Relaxed structures: V(110) on LiTaO3(11−20) (lithium niobate structure)

The metal film is strained to fit the substrate, and the learned potential PET-MAD placed it. DFT then relaxed the substrate's upper half and the film's two nearest planes, with the rest of the film rigid.

The substrate's slab alone (16 Li, 48 O and 16 Ta atoms), relaxed in r2SCAN+rVV10:
80
Lattice="-6.9979 5.4349 0 -7.9607 -5.4349 0 0 0 29.3438" pbc="T T F"
Li -6.702 -1.518 5.5
Li -6.221 3.917 5.5
O -12.945 0.146 5.868
O -5.466 0.146 5.868
O -7.687 -3.07 6.185
O -7.205 2.365 6.185
O -8.052 -0.55 6.548
O -7.571 4.885 6.548
Ta -7.146 -4.715 7.097
O -10.702 -1.953 7.128
O -3.223 -1.953 7.128
Ta -6.665 0.72 7.097
Li -11.514 -0.266 7.16
Li -4.035 -0.266 7.16
Ta -8.926 -2.094 7.436
Ta -8.445 3.341 7.436
O -8.872 -3.904 8.319
O -13.277 -0.723 8.332
O -5.798 -0.723 8.332
O -8.391 1.531 8.319
Li -4.778 -2.41 8.436
Li -4.297 3.025 8.436
O -6.229 -3.633 8.541
O -5.748 1.802 8.541
O -8.604 -1.261 9.078
O -8.123 4.174 9.078
O -10.889 0.478 9.152
O -3.409 0.478 9.152
Ta -12.814 0.293 9.916
Ta -5.335 0.293 9.916
Ta -9.149 0.529 9.919
Ta -1.669 0.529 9.919
Li -7.641 -2.754 9.97
Li -7.16 2.681 9.97
O -7.619 -4.917 10.551
O -7.137 0.518 10.551
O -9.757 -3.256 10.812
O -9.275 2.179 10.812
O -12.433 -1.301 10.874
O -4.945 -1.307 10.857
O -9.55 -0.497 11.549
O -2.082 -0.489 11.544
O -12.137 1.388 11.461
O -4.662 1.389 11.467
O -7.379 -2.222 11.816
O -6.896 3.208 11.821
Ta -5.558 -2.486 12.437
Li -3.833 -0.118 12.445
Li -14.932 -0.011 12.37
Li -7.453 -0.022 12.352
Ta -9.303 -2.198 12.495
Li -11.282 -0.087 12.487
Ta -5.079 2.953 12.45
Ta -8.829 3.252 12.479
O -11.133 -2.18 13.093
O -3.663 -2.172 13.087
O -8.946 -3.999 13.301
O -13.317 -0.6 13.309
O -5.813 -0.565 13.274
O -8.433 1.449 13.28
O -6.008 -3.302 14.087
O -8.64 -1.258 14.065
O -5.481 2.141 14.131
O -8.194 4.167 14.051
O -10.933 0.403 14.548
O -3.454 0.282 14.754
Ta -5.417 0.15 14.933
Ta -12.89 0.158 14.939
Ta -9.016 0.689 14.868
Ta -1.489 0.701 14.934
Li -11.378 -2.429 15.197
Li -3.81 -2.289 15.207
Li -7.205 -2.235 15.232
Li -7.17 2.846 15.176
O -7.184 0.614 15.618
O -7.666 -4.915 15.672
O -9.306 2.192 15.825
O -9.836 -3.258 15.862
O -5.37 -1.378 15.896
O -12.563 -1.241 15.996

The substrate's slab alone (16 Li, 48 O and 16 Ta atoms), relaxed in r2SCAN+rVV10:
80
Lattice="-6.9979 5.4349 0 -7.9607 -5.4349 0 0 0 29.3438" pbc="T T F"
Li -6.702 -1.518 5.5
Li -6.221 3.917 5.5
O -12.945 0.146 5.868
O -5.466 0.146 5.868
O -7.687 -3.07 6.185
O -7.205 2.365 6.185
O -8.052 -0.55 6.548
O -7.571 4.885 6.548
Ta -7.146 -4.715 7.097
O -10.702 -1.953 7.128
O -3.223 -1.953 7.128
Ta -6.665 0.72 7.097
Li -11.514 -0.266 7.16
Li -4.035 -0.266 7.16
Ta -8.926 -2.094 7.436
Ta -8.445 3.341 7.436
O -8.872 -3.904 8.319
O -13.277 -0.723 8.332
O -5.798 -0.723 8.332
O -8.391 1.531 8.319
Li -4.778 -2.41 8.436
Li -4.297 3.025 8.436
O -6.229 -3.633 8.541
O -5.748 1.802 8.541
O -8.604 -1.261 9.078
O -8.123 4.174 9.078
O -10.889 0.478 9.152
O -3.409 0.478 9.152
Ta -12.814 0.293 9.916
Ta -5.335 0.293 9.916
Ta -9.149 0.529 9.919
Ta -1.669 0.529 9.919
Li -7.641 -2.754 9.97
Li -7.16 2.681 9.97
O -7.619 -4.917 10.551
O -7.137 0.518 10.551
O -9.757 -3.256 10.812
O -9.275 2.179 10.812
O -12.428 -1.268 10.91
O -4.948 -1.268 10.91
O -9.595 -0.504 11.518
O -2.116 -0.504 11.518
O -12.161 1.414 11.465
O -4.682 1.414 11.465
O -7.365 -2.181 11.838
O -6.883 3.254 11.838
Li -11.376 -0.172 12.311
Li -3.897 -0.172 12.311
Li -14.872 -0.034 12.387
Li -7.392 -0.034 12.387
Ta -5.574 -2.504 12.514
Ta -9.316 -2.19 12.47
Ta -5.092 2.931 12.514
Ta -8.835 3.245 12.47
O -11.126 -2.235 13.118
O -3.647 -2.235 13.118
O -8.868 -3.984 13.286
O -13.177 -0.579 13.346
O -5.698 -0.579 13.346
O -8.387 1.45 13.286
O -8.701 -1.176 13.993
O -8.219 4.259 13.993
O -6.07 -3.308 14.15
O -5.589 2.127 14.15
O -10.853 0.661 14.923
Ta -8.887 0.734 14.926
O -3.374 0.661 14.922
Ta -1.408 0.734 14.926
Ta -12.806 0.122 15.025
Ta -5.326 0.122 15.025
Li -7.639 -2.248 15.246
Li -7.158 3.187 15.246
Li -11.201 -2.6 15.277
Li -10.719 2.835 15.277
O -7.627 -5.201 15.699
O -7.146 0.234 15.699
O -9.365 -3.129 15.828
O -8.883 2.306 15.828
O -12.392 -1.341 15.952
O -4.913 -1.341 15.952

The strained film alone (52 V atoms), relaxed in r2SCAN+rVV10:
52
Lattice="-6.9979 5.4349 0 -7.9607 -5.4349 0 0 0 29.3438" pbc="T T F"
V -7.371 -3.883 18.172
V -4.996 -3.047 18.172
V -11.287 -2.629 18.172
V -8.912 -1.793 18.172
V -6.537 -0.957 18.172
V -12.828 -0.539 18.172
V -4.161 -0.121 18.172
V -10.453 0.297 18.172
V -1.786 0.716 18.172
V -8.077 1.134 18.172
V -5.702 1.97 18.172
V -9.618 3.224 18.172
V -7.243 4.06 18.172
V -9.33 -3.256 20.163
V -6.954 -2.42 20.163
V -4.579 -1.584 20.163
V -10.871 -1.166 20.163
V -2.204 -0.748 20.163
V -8.495 -0.33 20.163
V -14.787 0.089 20.163
V -6.12 0.507 20.163
V -12.412 0.925 20.163
V -3.745 1.343 20.163
V -10.036 1.761 20.163
V -7.661 2.597 20.163
V -5.285 3.433 20.163
V -7.371 -3.883 22.249
V -4.996 -3.047 22.249
V -11.287 -2.629 22.249
V -8.912 -1.792 22.249
V -6.537 -0.956 22.249
V -12.828 -0.538 22.249
V -4.161 -0.12 22.249
V -10.453 0.298 22.249
V -1.786 0.716 22.249
V -8.078 1.134 22.249
V -5.702 1.97 22.249
V -9.618 3.224 22.249
V -7.243 4.061 22.249
V -9.329 -3.256 24.354
V -6.954 -2.419 24.354
V -4.579 -1.583 24.354
V -10.87 -1.165 24.354
V -2.203 -0.747 24.354
V -8.495 -0.329 24.354
V -14.786 0.089 24.354
V -6.119 0.507 24.354
V -12.411 0.925 24.354
V -3.744 1.343 24.354
V -10.036 1.761 24.354
V -7.66 2.597 24.354
V -5.285 3.434 24.354
